Relaxed surfaces of HfNbS4 (P2/m)

Miller indices refer to the conventional cell with roughly a = 6.1 Å, b = 3.4 Å, c = 5.8 Å, beta = 90.2°. A slab's termination, or an adsorbate's site, needn't be the most stable one. Unless it was free, the lattice is the bulk crystal's, which may come from another functional.

A (001) slab (3 Hf, 3 Nb and 12 S atoms), relaxed in r2SCAN+rVV10:
18
Lattice="3.4829 0 0 0 6.081 0 0 0 29.7615" pbc="T T F"
S 1.741 1.017 7.485
S 0 3.991 7.496
Nb 1.741 3.002 8.983
Hf 0 6.042 8.978
S 0 2.01 10.464
S 1.741 4.985 10.472
S 1.741 0.976 13.388
S 0 3.95 13.396
Nb 1.741 2.96 14.881
Hf 0 6.001 14.881
S 0 1.97 16.365
S 1.741 4.944 16.374
S 1.741 0.935 19.289
S 0 3.91 19.297
Nb 1.741 2.918 20.779
Hf 0 5.959 20.783
S 0 1.929 22.266
S 1.741 4.903 22.276
